Relaxed point defects in Cd7ZnTe8 (F-43m)

Each is one defect in a periodic cell, named by the atoms that it adds and removes. Nearby atoms may have rearranged, and its site needn't be the most stable one. Unless it was free, the lattice is the bulk crystal's, which may come from another functional.

Li in place of one Cd atom (Cd27LiTe32Zn4, charge +1), relaxed in r2SCAN+rVV10:
64
Lattice="0 12.9239 0 -12.9239 0 0 0 0 12.9239" pbc="T T T"
Cd -9.709 9.728 0.01
Cd -3.246 9.685 0.024
Cd -9.574 3.086 0.109
Te -7.735 1.494 1.472
Te -1.658 1.59 1.585
Te -4.819 4.888 1.574
Te -8.173 8.018 1.62
Te -1.565 8.033 1.611
Te -4.948 11.296 1.556
Te -11.301 11.375 1.61
Te -11.11 4.19 2.272
Cd -9.523 0.072 3.054
Cd -3.284 0 3.155
Cd -6.347 3.237 3.224
Cd -12.825 9.701 3.225
Cd -6.556 9.68 3.224
Li -0.507 3.157 3.304
Cd -3.277 6.474 3.293
Cd -9.573 6.352 3.377
Te -11.017 2.196 4.266
Te -11.314 8.003 4.841
Te -8.152 11.347 4.845
Te -1.564 11.359 4.844
Te -4.827 1.579 4.882
Te -1.657 4.876 4.871
Te -4.94 8.082 4.91
Te -7.735 4.99 4.969
Cd -9.523 3.408 6.391
Cd -9.714 9.651 6.43
Cd -3.243 9.713 6.425
Cd -3.284 3.307 6.461
Cd -0.076 6.478 6.477
Cd -6.485 12.921 6.463
Zn -6.353 6.566 6.564
Zn -0.414 12.567 6.82
Te -8.151 1.615 8.038
Te -1.565 1.619 8.028
Te -11.301 4.852 8.011
Te -8.03 8.034 8.03
Te -11.355 11.382 8.004
Te -4.948 4.905 8.088
Te -1.654 8.104 8.098
Te -4.854 11.316 8.07
Cd -9.714 0.032 9.735
Cd -3.244 0.036 9.673
Cd -12.825 3.237 9.684
Cd -6.555 3.237 9.705
Cd -3.247 6.439 9.699
Cd -9.708 6.452 9.658
Cd -12.916 9.712 9.673
Cd -6.468 9.698 9.688
Te -4.942 1.551 11.305
Te -4.86 8.071 11.315
Te -1.654 11.287 11.282
Te -11.315 1.621 11.382
Te -8.172 4.841 11.367
Te -1.567 4.85 11.351
Te -11.372 8.028 11.358
Te -8.031 11.355 11.352
Zn -0.436 6.85 12.534
Zn -6.354 12.82 12.821
Cd -3.279 3.169 12.912
Cd -6.492 6.471 12.914
Cd -0.077 12.909 12.907

Li in place of one Cd atom (Cd55LiTe64Zn8, charge -1), relaxed in r2SCAN+rVV10:
128
Lattice="-12.9239 0 12.9239 0 12.9239 12.9239 -12.9239 12.9239 0" pbc="T T T"
Cd -0.051 0.043 0.041
Cd -3.188 3.186 0.022
Cd -6.451 6.456 0.006
Te -4.834 4.852 1.611
Te -8.08 8.08 1.612
Te -11.31 11.322 1.609
Te -1.544 1.692 1.693
Cd -3.183 0.025 3.185
Cd -6.458 3.231 3.23
Cd -12.943 9.716 3.234
Cd -3.185 6.434 3.274
Cd -9.737 12.973 3.276
Te -4.831 1.616 4.847
Te -1.549 4.774 4.779
Te -11.31 8.084 4.844
Te -8.078 11.306 4.834
Te -8.005 4.915 4.915
Te -4.911 7.999 4.904
Te -14.472 11.393 4.924
Te -11.445 14.505 4.876
Cd -3.189 3.276 6.438
Cd -0.052 6.425 6.423
Zn -12.879 12.948 6.446
Cd -9.739 16.111 6.404
Cd -6.449 0.009 6.452
Cd -12.926 6.468 6.468
Zn -6.457 6.465 6.464
Cd -9.691 9.699 6.481
Cd -6.475 12.924 6.462
Te -4.917 4.908 8.003
Te -8.014 8.009 8.011
Te -11.383 11.37 8.019
Te -14.475 14.467 8.001
Te -8.078 1.614 8.076
Te -11.311 4.846 8.08
Te -14.548 8.085 8.08
Te -1.611 8.081 8.079
Te -17.773 11.308 8.078
Te -4.847 11.311 8.075
Te -8.083 14.555 8.078
Te -11.31 17.779 8.065
Cd -12.943 3.232 9.713
Cd -9.692 6.477 9.701
Cd -12.899 9.686 9.699
Cd -6.48 9.693 9.694
Cd -16.15 12.95 9.681
Cd -9.689 12.903 9.686
Cd -19.368 16.158 9.69
Cd -12.943 16.155 9.671
Cd -16.158 19.366 9.685
Te -11.307 1.61 11.314
Te -8.082 4.835 11.309
Te -17.772 8.083 11.303
Te -4.846 8.078 11.311
Te -14.547 11.307 11.303
Te -1.609 11.311 11.31
Te -11.311 14.543 11.302
Te -8.079 17.776 11.307
Te -14.474 4.924 11.385
Te -11.377 8.007 11.378
Te -20.94 11.376 11.374
Te -8.012 11.378 11.382
Te -17.852 14.462 11.372
Te -4.911 14.483 11.383
Te -14.472 17.838 11.376
Te -11.375 20.937 11.375
Zn -12.881 6.435 12.95
Cd -6.476 6.461 12.925
Cd -16.148 9.682 12.947
Cd -9.692 9.682 12.906
Zn -19.404 12.925 12.929
Cd -12.925 12.917 12.917
Zn -6.456 12.926 12.923
Cd -16.166 16.15 12.897
Cd -9.69 16.153 12.937
Zn -12.928 19.393 12.921
Cd -16.157 22.627 12.943
Cd -9.741 3.275 12.977
Te -11.448 4.868 14.508
Te -14.475 8.001 14.462
Te -11.311 11.305 14.54
Te -17.846 11.373 14.465
Te -4.915 11.385 14.48
Te -20.96 14.468 14.467
Te -14.544 14.54 14.538
Te -8.008 14.474 14.473
Te -17.778 17.767 14.542
Te -11.378 17.842 14.469
Te -14.474 20.94 14.477
Te -8.083 8.077 14.553
Cd -9.742 6.398 16.104
Cd -19.368 22.619 16.149
Cd -19.364 9.686 16.158
Cd -12.942 9.669 16.152
Cd -16.162 12.898 16.153
Cd -9.689 12.936 16.152
Li -25.806 16.151 16.167
Cd -19.436 16.152 16.152
Cd -12.906 16.154 16.154
Cd -16.166 19.41 16.158
Cd -9.689 19.369 16.156
Te -11.307 8.067 17.773
Te -8.077 11.311 17.773
Te -14.471 11.373 17.836
Te -17.778 14.544 17.764
Te -11.376 14.471 17.836
Te -20.955 17.845 17.841
Te -14.543 17.773 17.77
Te -17.848 20.942 17.847
Cd -16.158 9.682 19.365
Zn -12.928 12.924 19.387
Cd -16.163 16.154 19.407
Cd -9.69 16.155 19.369
Zn -19.401 19.385 19.383
Cd -22.627 22.607 19.391
Cd -16.148 22.63 19.357
Te -11.377 11.378 20.929
Te -14.474 14.476 20.937
Te -17.846 17.846 20.936
Te -20.942 20.938 20.936
Cd -16.157 12.941 22.626
Cd -19.366 16.151 22.619
Cd -22.627 19.395 22.607
Cd -16.148 19.36 22.625
Cd -25.831 22.619 22.617
Cd -19.407 22.617 22.615
Cd -22.626 25.836 22.622
Cd -22.627 22.626 25.837
